Relaxed structures: InAs/In0.25Al0.75As0.1875Sb0.8125 on AlAs0.25Sb0.75(001)

Each layer is strained to the substrate's lattice, and an alloy is one quasirandom cell.

Bulk In0.25Al0.75As0.1875Sb0.8125, strained in its (001) plane (12 Al, 3 As, 4 In and 13 Sb atoms), relaxed in r2SCAN+rVV10:
32
Lattice="8.5419 0 0 0 8.5419 0 0 0 12.5491" pbc="T T T"
Al 4.259 4.418 0.64
Al 0.003 4.322 0.735
Al 4.181 8.403 0.755
In 0.082 8.494 0.849
Sb 2.156 4.369 2.249
Sb 6.382 4.385 2.267
As 2.257 8.428 2.32
Sb 6.296 8.44 2.341
In 2.173 2.057 3.828
Al 2.161 6.49 3.841
In 6.387 2.143 3.948
Al 6.403 6.41 3.97
Sb 0.041 6.444 5.463
Sb 4.248 6.43 5.484
Sb 0.049 2.098 5.65
Sb 4.233 2.1 5.671
Al 0 4.332 7.079
Al 4.27 4.315 7.056
Al 0.1 8.47 7.193
Al 4.181 8.481 7.175
Sb 2.159 4.392 8.592
As 2.157 8.406 8.606
Sb 6.377 4.308 8.665
Sb 6.394 8.506 8.669
In 2.155 2.052 10.089
Al 6.374 2.126 10.199
Al 2.247 6.495 10.184
Al 6.274 6.422 10.293
Sb 0.024 6.365 11.634
As 4.224 6.451 11.728
Sb 4.309 2.104 11.848
Sb 8.489 2.182 11.762

A superlattice of the two layers (17 Al, 28 As, 31 In and 20 Sb atoms), relaxed in r2SCAN:
96
Lattice="8.5418 0 0 0 8.5418 0 0 0 37.2355" pbc="T T T"
In 0.037 4.305 0.765
In 0.001 8.513 0.795
In 4.278 8.492 0.834
In 4.24 4.322 0.85
As 6.431 4.295 2.308
As 2.128 8.523 2.346
As 6.422 8.521 2.346
As 2.115 4.294 2.373
In 6.415 2.147 3.843
In 2.132 2.13 3.866
In 2.127 6.415 3.911
In 6.42 6.396 3.889
As 4.279 2.138 5.385
As 8.538 2.137 5.397
As 4.279 6.404 5.413
As 8.538 6.405 5.433
In 4.275 0.007 6.931
In 8.539 0.009 6.94
In 0 4.261 6.945
In 4.272 4.264 6.937
As 2.136 0.001 8.464
As 6.406 0.001 8.466
As 2.137 4.266 8.472
As 6.405 4.267 8.472
In 2.131 2.131 10.001
In 6.407 2.129 9.997
In 2.13 6.406 10
In 6.409 6.409 9.997
As 4.272 2.122 11.518
As 8.537 2.132 11.533
As 4.272 6.412 11.524
As 8.537 6.404 11.543
In 4.282 4.263 13.029
In 4.266 0 13.064
In 8.539 0.003 13.072
In 8.523 4.261 13.074
As 2.136 0.008 14.601
As 6.398 0.009 14.602
As 2.154 4.254 14.551
As 6.378 4.252 14.606
In 2.158 2.155 16.121
In 2.153 6.379 16.078
In 6.377 6.408 16.112
In 6.372 2.123 16.163
As 0.013 2.21 17.641
As 0.009 6.317 17.584
As 4.243 2.113 17.747
As 4.247 6.414 17.685
Al 4.269 4.286 18.997
Al 8.535 4.285 18.967
In 0.085 8.513 19.06
Al 4.17 8.51 19.057
Sb 2.122 4.351 20.522
Sb 6.414 4.337 20.553
As 2.231 8.455 20.582
Sb 6.316 8.479 20.585
In 2.141 2.062 22.107
Al 2.156 6.495 22.076
Al 6.407 6.417 22.181
In 6.419 2.131 22.251
Sb 0.034 6.449 23.695
Sb 4.254 6.435 23.703
Sb 4.228 2.099 23.917
Sb 0.058 2.097 23.953
Al 4.274 4.323 25.285
Al 0 4.351 25.328
Al 0.101 8.455 25.446
Al 4.182 8.475 25.405
Sb 2.166 4.401 26.825
As 2.163 8.403 26.835
Sb 6.376 4.314 26.899
Sb 6.39 8.504 26.902
In 2.157 2.052 28.31
Al 6.378 2.127 28.423
Al 2.25 6.503 28.409
Al 6.275 6.424 28.52
Sb 0.028 6.375 29.852
As 4.225 6.46 29.938
Sb 8.492 2.176 29.983
Sb 4.312 2.102 30.064
Al 4.25 4.427 31.38
Al 0.016 4.326 31.485
Al 4.191 8.4 31.518
In 0.074 8.491 31.631
Sb 2.165 4.379 33.003
Sb 6.378 4.411 32.976
As 2.269 8.426 33.077
Sb 6.286 8.432 33.128
In 2.204 2.06 34.57
Al 2.171 6.497 34.604
In 6.362 2.191 34.657
Al 6.396 6.378 34.738
Sb 0.047 6.426 36.189
Sb 4.245 6.399 36.245
Sb 0.035 2.124 36.3
Sb 4.254 2.144 36.415
